Relaxed structures: Pm-3m YbHg(110) on Fddd Sc2S3(001)

2 cells of YbHg(110) on 1 of Sc2S3(001), with [1-1-1] along [110]; the film is strained by +1.5% and +0.9% in the plane and −0.9% along its normal. The learned potential PET-MAD placed the film on the substrate, for up to three pairs of terminations. DFT then relaxed up to 6 Å on each side of the interface, with the rest of the substrate held and the rest of the film rigid, and the same atoms of each slab alone.

The interface (10 Hg, 24 S, 16 Sc and 10 Yb atoms), relaxed in r2SCAN+rVV10:
60
Lattice="6.3706 0 0 2.0897 6.0181 0 0 0 48" pbc="T T F"
S 2.259 1.589 7.356
S 6.2 4.431 7.352
Sc 4.229 3.014 7.616
Sc 3.185 0.003 9.128
Sc 7.413 3.011 9.092
S 5.282 1.504 9.221
S 3.172 4.516 9.222
S 2.132 1.573 10.956
S 6.33 4.447 10.957
Sc 4.229 3.01 11.072
Sc 1.045 3.009 12.833
S 5.3 1.571 12.892
S 3.16 4.447 12.892
Sc 0 0 14.626
S 2.082 1.552 14.679
Sc 4.23 3.009 14.732
S 6.379 4.466 14.679
S 5.363 1.483 16.465
Sc 1.045 3.009 16.524
S 3.097 4.535 16.465
Sc 0 0 18.347
S 2.052 1.526 18.405
S 6.408 4.492 18.405
Sc 3.185 0 20.139
S 5.334 1.457 20.192
Sc 1.045 3.009 20.245
S 3.126 4.561 20.192
Sc 0 0 22.037
S 2.115 1.438 21.979
S 6.345 4.58 21.979
Sc 5.275 6.015 23.8
S 5.292 1.45 23.919
S 3.173 4.555 23.916
Sc 4.234 3.003 25.641
S 2.138 1.486 25.701
S 6.321 4.522 25.704
Sc 2.09 6.007 25.694
Sc 3.182 0 27.362
S 5.267 1.472 27.535
S 3.206 4.515 27.535
Yb 4.263 3.003 29.616
Yb 2.08 5.982 29.611
Hg 1.079 2.958 30.053
Hg 3.176 0.009 30.21
Hg 5.27 1.452 32.318
Hg 3.216 4.524 32.317
Yb 2.102 1.52 32.531
Yb 6.382 4.459 32.509
Hg 1.056 2.989 35.033
Yb 4.241 2.989 35.033
Yb 2.101 5.998 35.033
Hg 5.286 5.998 35.033
Yb 2.126 1.482 37.666
Yb 6.356 4.491 37.666
Hg 5.313 1.486 37.762
Hg 3.173 4.495 37.762
Hg 1.053 2.985 40.272
Hg 5.283 5.994 40.272
Yb 4.24 2.985 40.407
Yb 2.099 5.994 40.407

The strained slab of Pm-3m YbHg(110) alone (10 Hg and 10 Yb atoms), relaxed in r2SCAN+rVV10:
20
Lattice="6.3706 0 0 2.0897 6.0181 0 0 0 24" pbc="T T F"
Yb 4.253 2.969 6.807
Yb 2.116 5.981 6.807
Hg 1.069 2.97 6.897
Hg 5.3 5.979 6.897
Yb 2.14 1.466 9.43
Hg 5.325 1.467 9.392
Hg 3.186 4.475 9.392
Yb 6.371 4.476 9.426
Hg 1.072 2.973 12.01
Yb 4.258 2.973 12.01
Yb 2.117 5.982 12.01
Hg 5.302 5.982 12.01
Yb 2.142 1.466 14.643
Yb 6.373 4.475 14.643
Hg 5.33 1.47 14.739
Hg 3.189 4.479 14.739
Hg 1.07 2.969 17.249
Hg 5.3 5.978 17.249
Yb 4.256 2.969 17.384
Yb 2.116 5.978 17.384
